Relaxed structures from a DFT study of interstitial O near the interface of amorphous HfO2 on amorphous InGaZn4O7

They can include metastable forms and reference structures, such as a clean host or a free molecule. Learned potentials proposed many of the starting structures, and made any amorphous part.

A periodic cell (Ga11Hf40In11O158Zn44), relaxed in r2SCAN:
264
Lattice="11 0 0 0 11 0 0 0 26.5684" pbc="T T T"
O 4.381 8.603 0.153
O 10.946 7.098 0.556
O 2.942 6.465 0.671
In 1.451 2.501 0.843
O 6.773 8.951 0.908
O 9.712 9.478 0.869
Zn 7.335 7.089 1.107
Zn 0.152 10.765 1.051
O 6.169 5.531 1.318
Zn 5.902 1.774 1.421
O 1.284 4.463 1.481
Zn 2.848 8.351 1.458
O 1.849 9.945 1.513
O 5.16 10.962 1.523
In 7.988 10.495 1.583
O 10.85 1.555 2.026
Zn 4.423 6.006 1.969
Zn 3.318 0.047 2.152
Zn 10.168 7.917 2.173
O 7.797 1.424 2.32
O 2.619 1.849 2.47
Zn 5.531 9.128 2.492
O 5.408 3.217 2.586
O 8.901 4.114 2.672
Zn 6.926 4.352 2.69
Ga 9.295 2.349 2.772
O 8.425 7.246 2.776
O 4.238 7.788 2.88
Zn 1.472 5.168 3.219
O 3.452 5.407 3.612
O 0.117 6.505 3.649
O 7.041 9.944 3.571
Zn 0.984 1.833 3.709
In 3.733 3.201 3.728
O 10.257 9.173 3.902
O 3.989 10.577 4.008
In 9.05 5.702 4.112
Zn 5.788 0.237 4.363
O 1.719 3.514 4.445
Zn 8.206 8.675 4.425
O 9.959 1.878 4.514
O 7.095 4.88 4.615
Ga 3.622 7.038 4.599
O 2.193 8.35 4.57
Zn 10.139 10.94 4.706
Ga 0.405 7.958 4.758
O 5.026 2.054 5.029
O 1.269 0.295 5.085
Ga 2.736 10.03 5.164
Zn 6.359 3.362 5.453
O 8.286 7.2 5.656
O 5.05 7.373 5.713
Zn 1.052 4.687 5.912
O 10.054 4.962 5.858
Zn 9.563 3.07 6.096
Zn 6.537 6.142 6.082
O 8.897 10.408 6.098
O 2.379 6.096 6.257
O 6.008 10.845 6.369
Ga 1.188 1.357 6.629
O 0.1 7.949 6.567
O 7.766 2.428 6.722
Zn 5.361 8.989 6.722
Zn 4.678 1.303 6.766
Ga 7.684 0.511 6.92
O 0.458 2.998 6.926
O 5.344 4.494 6.861
O 3.292 9.493 6.883
In 9.476 6.582 7.312
Zn 10.199 9.579 7.347
O 2.856 1.136 7.391
Zn 3.714 5.305 7.457
Zn 1.998 7.677 7.536
O 0.121 0.299 7.703
O 7.625 5.534 7.922
O 6.342 8.354 8.329
In 6.588 3.654 8.392
O 5.231 2.021 8.504
Ga 2.666 10.472 8.464
O 7.692 0.289 8.735
Zn 0.641 3.903 8.712
O 10.705 5.599 8.727
O 9.4 8.405 8.725
O 3.505 6.911 8.824
O 2.607 4.155 8.868
O 1.478 9.089 8.852
Zn 3.323 2.37 9.203
Ga 0.244 0.949 9.433
Zn 4.635 8.375 9.441
Zn 5.755 0.556 9.634
In 6.723 6.468 9.551
O 4.203 10.268 9.592
O 2.047 0.798 9.824
O 10.678 2.617 9.81
In 7.709 9.362 9.766
O 5.344 4.905 9.995
In 10.93 8.971 10.289
Zn 8.28 1.4 10.39
O 7.376 3.152 10.379
In 3.297 5.514 10.418
O 10.09 10.904 10.355
Ga 10.272 5.935 10.459
O 8.409 6.111 10.814
O 6.088 8.008 10.841
O 4.07 2.124 11.047
O 6.937 0.009 11.099
O 0.499 7.152 11.098
Zn 5.592 3.376 11.341
In 3.326 0.016 11.529
O 8.925 8.875 11.468
Zn 8.417 4.293 11.661
O 10.427 4.575 11.711
Zn 10.773 2.655 11.776
O 1.586 9.838 11.922
O 3.724 6.935 12.027
O 2.292 4.633 12.066
Zn 2.102 8.002 12.084
Zn 9.316 10.678 12.188
O 9.075 1.659 12.267
Zn 2.738 2.698 12.402
Zn 8.177 7.38 12.446
Ga 5.171 7.983 12.534
O 4.731 9.772 12.563
O 1.015 1.874 13.004
Zn 6.397 10.796 12.956
O 5.17 4.027 13.134
Zn 0.551 5.499 13.07
O 6.483 7.034 13.435
O 3.696 0.949 13.474
O 8.181 4.121 13.573
Zn 3.534 5.14 13.555
O 9.459 6.64 13.69
O 1.418 7.231 13.724
Zn 1.012 10.932 13.721
O 6.553 1.623 13.787
O 10.186 10.048 13.773
Ga 8.288 2.298 13.867
Zn 10.661 8.18 13.882
Zn 6.502 5.076 14.029
O 7.241 9.597 14.264
O 2.977 3.244 14.396
Zn 4.042 10.316 14.615
Hf 4.827 2.262 14.67
O 10.937 4.333 14.652
O 4.521 8.308 14.723
O 2.095 9.752 14.924
Hf 1.16 2.774 15.016
O 9.319 1.513 15.171
O 3.201 5.818 15.344
Hf 2.632 7.767 15.339
Hf 9.354 5.427 15.394
Hf 8.803 10.277 15.394
Hf 6.518 7.871 15.533
O 7.303 5.939 15.632
O 10.761 7.15 15.607
O 0.997 0.954 15.677
O 4.785 0.722 16.019
O 5.179 3.814 15.979
O 8.299 3.824 16.246
O 8.396 8.391 16.215
O 10.499 9.716 16.372
O 0.894 7.281 16.525
O 7.604 0.399 16.582
O 1.863 3.434 16.833
Hf 1.374 10.37 16.948
O 5.343 6.559 16.999
O 5.831 9.106 17.006
Hf 3.442 4.738 17.067
Hf 8.781 2.09 17.184
O 2.853 8.787 17.164
Hf 6.633 4.704 17.373
O 9.646 5.962 17.395
Hf 10.123 7.978 17.503
Hf 5.864 0.065 17.671
O 2.026 0.785 18.146
O 10.17 0.9 18.176
O 10.214 3.434 18.157
Hf 4.447 7.931 18.187
O 7.253 2.817 18.293
O 3.002 6.239 18.348
Hf 0.928 2.359 18.548
O 4.873 4.221 18.454
O 0.325 9.424 18.629
O 7.53 5.771 18.87
O 8.774 8.624 18.931
O 4.677 9.898 18.941
O 7.449 0.206 19.049
O 5.104 1.486 19.225
O 2.274 3.797 19.31
Hf 9.441 5.058 19.276
O 0.348 6.922 19.42
Hf 9.353 10.588 19.564
O 5.593 7.457 19.83
Hf 4.172 3.224 20.077
Hf 1.827 5.679 20.128
Hf 7.163 1.94 20.302
Hf 7.626 7.671 20.295
O 8.561 3.602 20.433
Hf 1.041 8.746 20.384
O 0.58 1.971 20.518
O 2.372 10.305 20.564
Hf 4.33 10.955 20.559
O 2.737 7.572 20.674
O 8.967 1.114 20.808
O 10.891 4.661 20.761
O 8.963 6.4 20.952
O 5.874 3.382 21.115
O 10.847 10.318 21.061
O 3.31 1.661 21.174
O 3.596 5.024 21.205
O 8.32 9.495 21.296
O 6.133 0.504 21.454
Hf 9.972 2.715 21.596
Hf 4.666 7.34 21.676
Hf 1.562 0.703 21.837
O 4.691 9.42 21.886
O 10.936 7.966 22.091
O 6.686 7.951 22.166
O 1.394 5.914 22.325
Hf 10.202 5.882 22.494
O 7.858 2.491 22.694
O 5.739 5.848 22.664
Hf 6.566 10.01 22.719
O 10.816 1.144 22.945
Hf 9.858 9.828 22.851
O 1.734 3.244 22.956
Hf 6.538 4.03 22.97
O 1.629 9.707 23.009
O 10.294 3.917 23.226
Hf 2.963 4.663 23.151
O 8.268 5.455 23.444
O 3.565 7.263 23.38
Hf 1.536 7.696 23.463
O 4.621 3.452 23.636
O 8.262 10.849 23.574
O 2.342 0.981 23.786
O 8.824 8.223 23.784
Hf 7.089 7.042 24.099
O 5.71 0.567 24.247
Hf 0.534 2.456 24.485
O 10.96 6.695 24.49
O 6.037 8.86 24.513
Hf 7.754 1.481 24.662
O 10.762 9.65 24.739
Hf 4.05 1.861 24.859
Zn 9.127 4.114 24.919
O 2.462 5.65 24.873
O 7.17 3.553 24.981
Hf 1.823 10.413 25.002
O 9.538 2.07 25.122
O 5.583 6.095 25.272
O 2.134 8.394 25.289
Hf 3.901 7.149 25.486
O 2.386 2.893 25.588
Hf 9.839 8.07 25.645
O 3.645 0.003 25.769
O 10.977 4.082 25.757
O 8.18 6.967 25.914
O 0.806 0.86 26.056
Hf 5.548 10.165 26.064
O 7.269 0.377 26.332
Zn 5.894 4.378 26.27
O 5.09 2.585 26.386
Hf 1.086 5.626 26.408

A periodic cell (Ga11Hf40In11O158Zn44, charge -1, net moment 1 μB), relaxed in r2SCAN:
264
Lattice="11 0 0 0 11 0 0 0 26.5684" pbc="T T T"
O 4.379 8.593 0.128
O 10.937 7.11 0.573
O 2.928 6.46 0.66
In 1.478 2.524 0.827
O 6.747 8.946 0.939
O 9.697 9.486 0.909
Zn 0.118 10.793 1.049
Zn 7.327 7.091 1.124
O 6.162 5.53 1.331
Zn 5.902 1.769 1.432
Zn 2.841 8.352 1.444
O 1.849 9.959 1.395
O 1.27 4.474 1.458
O 5.17 10.956 1.527
In 7.964 10.486 1.613
O 10.851 1.576 2.016
Zn 4.415 6.013 1.964
Zn 3.313 0.042 2.104
Zn 10.142 7.918 2.194
O 7.796 1.425 2.316
O 2.627 1.842 2.441
Zn 5.507 9.124 2.534
O 5.417 3.196 2.611
O 8.889 4.115 2.68
Zn 6.915 4.347 2.707
Ga 9.29 2.351 2.777
O 8.402 7.248 2.791
O 4.194 7.786 2.876
Zn 1.466 5.168 3.202
O 3.452 5.379 3.569
O 0.1 6.499 3.649
O 7.019 9.945 3.6
Zn 0.978 1.812 3.688
In 3.727 3.188 3.729
O 10.237 9.17 3.926
O 3.968 10.572 3.974
In 9.015 5.711 4.122
Zn 5.758 0.222 4.401
O 1.699 3.493 4.403
O 9.938 1.862 4.515
Zn 8.196 8.717 4.505
O 7.072 4.866 4.631
Ga 3.561 7.001 4.613
O 2.165 8.371 4.56
Ga 0.389 7.948 4.765
Zn 10.124 10.933 4.751
O 5.004 2.033 5.043
O 1.258 0.3 5.077
Ga 2.731 10.039 5.155
Zn 6.359 3.33 5.473
O 8.245 7.201 5.678
O 5.021 7.37 5.694
Zn 0.989 4.675 5.848
O 10 4.955 5.853
Zn 9.524 3.055 6.1
O 2.343 6.068 6.068
Zn 6.49 6.128 6.089
O 8.874 10.356 6.122
O 5.985 10.819 6.404
Ga 1.167 1.37 6.617
O 0.081 7.933 6.576
O 7.746 2.396 6.727
Zn 4.673 1.305 6.796
O 5.304 4.454 6.841
Zn 5.306 8.95 6.79
Ga 7.67 0.48 6.949
O 0.435 3.012 6.889
O 3.28 9.531 6.877
Zn 3.657 5.294 7.33
In 9.422 6.584 7.334
O 2.83 1.161 7.384
Zn 10.216 9.576 7.425
Zn 1.922 7.703 7.487
O 0.035 0.366 7.674
O 7.549 5.566 7.947
In 6.515 3.698 8.441
O 5.217 2.019 8.534
O 3.377 6.862 8.53
O 6.18 8.363 8.48
Ga 2.655 10.522 8.472
Zn 0.601 3.885 8.681
O 10.651 5.561 8.689
O 7.681 0.265 8.767
O 2.558 4.145 8.839
O 9.375 8.391 8.76
O 1.401 9.186 8.786
Zn 3.304 2.388 9.23
Ga 0.215 0.964 9.42
Zn 4.416 8.338 9.426
Zn 5.768 0.51 9.619
In 6.721 6.524 9.616
O 4.173 10.302 9.612
O 2.019 0.837 9.827
O 10.622 2.627 9.8
In 7.777 9.37 9.884
O 5.3 4.973 10.012
In 3.182 5.623 10.287
Zn 8.254 1.408 10.444
O 7.34 3.171 10.417
Ga 10.325 5.956 10.438
In 0.03 8.99 10.388
O 10.093 10.918 10.372
O 8.481 6.108 10.827
O 0.69 7.087 10.912
O 6.935 0.019 11.139
O 4.051 2.169 11.068
O 3.79 7.522 11.093
O 6.512 8.009 11.068
Zn 5.541 3.452 11.375
In 3.353 0.034 11.573
Zn 8.459 4.303 11.631
O 9.126 8.887 11.55
O 10.488 4.586 11.703
Zn 10.781 2.65 11.762
O 1.601 9.843 11.94
O 2.446 4.804 12.1
Zn 2.175 7.96 12.172
O 9.094 1.653 12.304
Zn 9.458 10.687 12.269
Zn 2.757 2.82 12.395
Ga 5.13 7.955 12.43
Zn 8.176 7.441 12.458
O 4.745 9.767 12.664
O 1.061 1.905 12.961
Zn 0.636 5.462 13.03
Zn 6.411 10.793 12.998
O 5.19 4.049 13.215
O 3.74 1.009 13.496
O 6.461 7.113 13.508
O 8.195 4.144 13.554
O 3.761 7.2 13.579
O 1.222 7.193 13.684
Zn 1.073 10.92 13.699
O 6.561 1.642 13.835
Zn 3.561 5.203 13.795
Ga 8.281 2.317 13.883
O 9.399 6.713 13.869
O 10.232 10.065 13.923
Zn 6.514 5.179 13.971
Zn 10.622 8.156 14.274
O 7.245 9.637 14.339
O 2.963 3.304 14.382
O 10.953 4.315 14.612
Hf 4.826 2.31 14.701
Zn 4.092 10.375 14.657
O 2.212 9.791 14.876
Hf 1.159 2.747 15.004
O 9.344 1.586 15.2
O 4.598 8.467 15.177
Hf 9.288 5.298 15.308
Hf 2.553 7.733 15.295
Hf 8.808 10.396 15.434
O 1.004 0.903 15.605
O 7.282 5.928 15.639
Hf 6.634 7.902 15.558
O 2.905 5.785 15.683
O 4.798 0.763 16.062
O 5.057 3.825 16.094
O 0.624 7.997 16.078
O 8.554 8.386 16.146
O 8.188 3.801 16.229
O 7.577 0.517 16.601
O 10.279 10.055 16.718
O 1.844 3.299 16.843
Hf 1.343 10.271 16.852
O 9.821 6.032 17.107
O 5.404 6.556 17.057
O 6.006 9.124 17.11
Hf 8.756 2.141 17.236
O 2.87 8.737 17.172
Hf 3.349 4.667 17.266
Hf 6.591 4.757 17.384
Hf 10.179 8.014 17.489
Hf 5.866 0.105 17.699
O 1.941 0.685 18.106
O 10.263 3.541 18.077
Hf 4.471 7.951 18.142
O 10.136 1.063 18.348
O 7.255 2.869 18.351
Hf 0.906 2.289 18.529
O 3.022 6.265 18.522
O 4.921 4.29 18.576
O 0.454 9.309 18.645
O 7.696 5.857 18.767
O 4.661 9.92 18.947
O 8.81 8.652 18.951
O 7.458 0.257 19.075
O 5.103 1.51 19.249
O 2.319 3.816 19.236
Hf 9.588 5.139 19.193
O 0.227 6.741 19.284
Hf 9.327 10.614 19.586
O 5.592 7.454 19.842
Hf 4.196 3.24 20.131
Hf 1.81 5.667 20.166
Hf 7.202 1.998 20.339
Hf 7.648 7.663 20.271
O 8.643 3.639 20.403
Hf 1.077 8.82 20.434
O 0.622 1.996 20.532
O 2.393 10.334 20.645
Hf 4.357 10.974 20.579
O 10.923 4.659 20.781
O 2.65 7.552 20.837
O 8.967 1.126 20.878
O 8.951 6.391 20.977
O 10.848 10.347 21.059
O 3.341 1.675 21.212
O 5.899 3.416 21.152
O 3.539 4.952 21.281
O 8.33 9.514 21.307
O 6.154 0.522 21.468
Hf 10.003 2.749 21.582
Hf 4.687 7.348 21.692
Hf 1.579 0.765 21.889
O 4.725 9.424 21.886
O 10.948 7.939 22.062
O 6.714 7.949 22.163
O 1.37 5.849 22.387
Hf 10.176 5.893 22.517
O 7.841 2.525 22.711
O 5.748 5.866 22.669
Hf 6.624 10.001 22.689
O 1.658 3.106 22.897
Hf 9.915 9.851 22.881
O 10.811 1.117 22.986
Hf 6.517 4.047 23.02
O 1.51 9.705 23.041
O 10.272 3.921 23.241
Hf 2.867 4.544 23.186
O 3.607 7.332 23.413
Hf 1.571 7.668 23.433
O 8.262 5.458 23.495
O 4.594 3.442 23.648
O 8.285 10.857 23.582
O 2.404 0.914 23.81
O 8.861 8.223 23.78
Hf 7.101 7.068 24.11
O 5.711 0.6 24.273
Hf 0.47 2.444 24.518
O 10.97 6.72 24.502
O 6.092 8.894 24.508
Hf 7.739 1.472 24.664
O 10.722 9.717 24.821
Hf 4.059 1.835 24.877
Zn 9.098 4.127 24.937
O 2.453 5.655 24.851
O 7.146 3.541 25.018
Hf 1.812 10.395 25.047
O 9.512 2.08 25.166
O 5.598 6.096 25.276
O 2.111 8.376 25.283
O 2.36 2.932 25.519
Hf 3.901 7.128 25.483
Hf 9.846 8.091 25.661
O 3.649 0.002 25.814
O 10.951 4.109 25.753
O 8.175 7.008 25.93
O 0.81 0.895 26.065
Hf 5.554 10.159 26.075
O 7.274 0.366 26.339
Zn 5.876 4.376 26.297
O 5.04 2.601 26.426
Hf 1.07 5.651 26.392

A periodic cell (Ga11Hf40In11O158Zn44), relaxed in r2SCAN:
264
Lattice="11 0 0 0 11 0 0 0 26.5684" pbc="T T T"
O 4.378 8.592 0.141
O 10.931 7.106 0.566
O 2.929 6.458 0.67
In 1.464 2.515 0.839
O 6.752 8.949 0.933
O 9.699 9.484 0.893
Zn 7.324 7.094 1.121
Zn 0.127 10.783 1.055
O 6.161 5.533 1.324
Zn 5.896 1.771 1.435
O 1.851 9.955 1.421
O 1.263 4.469 1.475
Zn 2.843 8.35 1.457
O 5.162 10.959 1.525
In 7.968 10.492 1.602
O 10.847 1.567 2.022
Zn 4.416 6.01 1.974
Zn 3.311 0.043 2.125
Zn 10.15 7.92 2.188
O 7.793 1.428 2.311
O 2.622 1.844 2.455
Zn 5.51 9.127 2.525
O 5.405 3.21 2.597
O 8.888 4.118 2.672
Zn 6.914 4.35 2.7
Ga 9.288 2.354 2.772
O 8.407 7.251 2.789
O 4.206 7.787 2.885
Zn 1.468 5.171 3.214
O 3.45 5.388 3.589
O 7.024 9.949 3.592
Zn 0.977 1.821 3.697
In 3.727 3.191 3.732
O 0.105 6.506 3.651
O 10.24 9.175 3.918
O 3.974 10.577 3.988
In 9.028 5.707 4.114
Zn 5.766 0.222 4.401
O 1.705 3.499 4.421
O 9.938 1.873 4.514
Zn 8.192 8.694 4.462
O 7.079 4.875 4.625
Ga 3.575 7.012 4.618
O 2.174 8.37 4.569
Zn 10.121 10.942 4.725
Ga 0.394 7.958 4.764
O 5.016 2.043 5.04
O 1.26 0.3 5.08
Ga 2.733 10.04 5.162
Zn 6.358 3.347 5.468
O 8.258 7.205 5.671
O 5.024 7.371 5.714
Zn 1.012 4.678 5.869
O 10.02 4.957 5.851
Zn 9.536 3.061 6.099
O 2.353 6.083 6.124
Zn 6.505 6.138 6.08
O 8.875 10.392 6.11
O 5.986 10.828 6.406
Ga 1.178 1.365 6.62
O 0.089 7.949 6.578
O 7.748 2.417 6.737
Zn 4.677 1.316 6.79
Zn 5.307 8.958 6.798
Ga 7.667 0.5 6.94
O 0.442 3.004 6.904
O 5.32 4.468 6.858
O 3.279 9.525 6.888
In 9.447 6.58 7.314
O 2.844 1.16 7.39
Zn 3.684 5.316 7.365
Zn 10.191 9.587 7.373
Zn 1.951 7.702 7.499
O 0.082 0.331 7.689
O 7.582 5.559 7.94
In 6.55 3.686 8.428
O 5.222 2.027 8.537
O 6.183 8.366 8.478
Ga 2.667 10.517 8.479
O 3.41 6.87 8.608
Zn 0.613 3.892 8.686
O 10.668 5.574 8.693
O 9.374 8.41 8.741
O 7.683 0.28 8.758
O 1.459 9.152 8.834
O 2.566 4.159 8.877
Zn 3.313 2.395 9.222
Ga 0.233 0.968 9.421
Zn 4.428 8.331 9.493
Zn 5.771 0.522 9.615
In 6.741 6.521 9.588
O 4.184 10.292 9.639
O 2.036 0.843 9.829
O 10.627 2.628 9.797
In 7.763 9.388 9.853
O 5.326 4.984 10.032
In 3.228 5.605 10.333
In 10.967 8.982 10.309
Zn 8.269 1.41 10.436
O 7.353 3.172 10.418
Ga 10.326 5.952 10.437
O 10.093 10.93 10.363
O 8.482 6.11 10.832
O 0.648 7.121 10.936
O 6.502 8.028 11.021
O 6.939 0.03 11.131
O 4.048 2.201 11.075
O 3.786 7.492 11.248
Zn 5.555 3.456 11.374
O 9.104 8.893 11.527
In 3.359 0.066 11.567
Zn 8.47 4.298 11.628
O 10.507 4.59 11.702
Zn 10.776 2.647 11.754
O 1.605 9.91 11.968
Zn 2.104 8.036 12.113
O 2.49 4.843 12.175
O 9.097 1.651 12.309
Zn 9.471 10.687 12.251
Zn 2.752 2.821 12.412
Ga 5.215 8.032 12.393
Zn 8.212 7.43 12.451
O 4.777 9.814 12.695
O 1.051 1.929 12.968
Zn 0.644 5.46 13.039
Zn 6.448 10.828 12.998
O 5.184 4.064 13.224
O 3.721 1.02 13.485
O 6.479 7.112 13.483
O 8.217 4.144 13.553
O 1.298 7.192 13.651
Zn 1.078 10.908 13.716
O 6.571 1.654 13.842
Ga 8.298 2.32 13.892
Zn 3.569 5.134 13.863
O 9.412 6.705 13.881
O 3.937 7.52 13.85
O 10.235 10.043 13.897
Zn 6.543 5.167 13.954
Zn 10.637 8.146 14.213
O 7.253 9.614 14.318
O 2.954 3.263 14.419
O 10.962 4.336 14.628
Zn 4.04 10.383 14.632
Hf 4.827 2.296 14.705
O 2.205 9.743 14.927
Hf 1.134 2.734 15.005
O 4.52 8.253 15.006
O 9.358 1.567 15.204
Hf 9.299 5.297 15.345
Hf 2.403 7.696 15.402
Hf 8.81 10.382 15.412
Hf 6.653 7.874 15.546
O 1.022 0.881 15.593
O 2.962 5.765 15.624
O 7.286 5.908 15.632
O 4.769 0.74 16.041
O 5.056 3.808 16.089
O 0.52 7.819 16.054
O 8.198 3.78 16.224
O 8.512 8.383 16.181
O 7.562 0.49 16.572
O 10.319 9.989 16.635
O 1.802 3.311 16.844
Hf 1.348 10.319 16.911
O 5.839 9.133 16.951
O 5.426 6.566 17.058
Hf 8.74 2.114 17.246
O 9.777 6.02 17.171
O 2.805 8.73 17.218
Hf 3.344 4.632 17.257
Hf 6.586 4.742 17.392
Hf 10.137 8.018 17.519
Hf 5.851 0.09 17.676
O 1.965 0.73 18.116
O 10.231 3.52 18.095
Hf 4.455 7.929 18.152
O 10.15 1.023 18.305
O 7.241 2.868 18.347
Hf 0.884 2.315 18.548
O 2.998 6.247 18.452
O 4.9 4.27 18.563
O 0.369 9.371 18.656
O 7.656 5.83 18.79
O 8.748 8.658 18.939
O 4.705 9.888 18.943
O 7.467 0.269 19.038
O 5.083 1.492 19.224
O 2.312 3.814 19.231
Hf 9.545 5.124 19.218
O 0.253 6.823 19.317
Hf 9.332 10.603 19.592
O 5.584 7.446 19.835
Hf 4.182 3.223 20.134
Hf 1.807 5.668 20.16
Hf 7.191 1.984 20.335
Hf 7.63 7.669 20.296
O 8.629 3.636 20.408
Hf 1.054 8.782 20.417
O 0.613 1.993 20.538
O 2.378 10.313 20.596
Hf 4.341 10.956 20.561
O 10.925 4.665 20.762
O 2.674 7.552 20.767
O 8.966 1.123 20.858
O 8.956 6.4 20.97
O 5.887 3.401 21.143
O 10.851 10.338 21.069
O 3.328 1.655 21.207
O 3.542 4.966 21.25
O 8.325 9.51 21.301
O 6.142 0.511 21.445
Hf 9.993 2.742 21.594
Hf 4.672 7.35 21.689
Hf 1.569 0.725 21.877
O 4.697 9.426 21.889
O 10.943 7.955 22.074
O 6.692 7.965 22.168
O 1.373 5.879 22.368
Hf 10.178 5.897 22.522
O 5.746 5.863 22.649
O 7.842 2.519 22.694
Hf 6.584 10.019 22.713
O 1.684 3.166 22.926
Hf 9.883 9.847 22.874
O 10.81 1.129 22.969
Hf 6.524 4.048 23.008
O 1.575 9.707 23.03
O 10.277 3.929 23.233
Hf 2.897 4.596 23.181
O 3.583 7.29 23.4
O 8.258 5.462 23.48
Hf 1.552 7.682 23.454
O 4.601 3.452 23.645
O 8.269 10.859 23.576
O 2.361 0.948 23.811
O 8.842 8.225 23.779
Hf 7.09 7.064 24.108
O 5.71 0.582 24.248
Hf 0.501 2.441 24.51
O 10.955 6.712 24.496
O 6.061 8.881 24.513
Hf 7.74 1.478 24.669
O 10.739 9.688 24.784
Hf 4.053 1.848 24.87
Zn 9.113 4.119 24.933
O 2.444 5.654 24.868
O 7.158 3.547 25.003
Hf 1.817 10.401 25.042
O 9.521 2.074 25.14
O 5.587 6.088 25.264
O 2.118 8.379 25.291
Hf 3.895 7.131 25.49
O 2.376 2.915 25.557
Hf 9.836 8.087 25.659
O 3.65 0.002 25.792
O 10.963 4.093 25.754
O 8.168 7.001 25.924
O 0.804 0.882 26.065
Hf 5.548 10.158 26.077
O 7.271 0.364 26.33
Zn 5.883 4.376 26.289
O 5.072 2.587 26.403
Hf 1.07 5.639 26.409
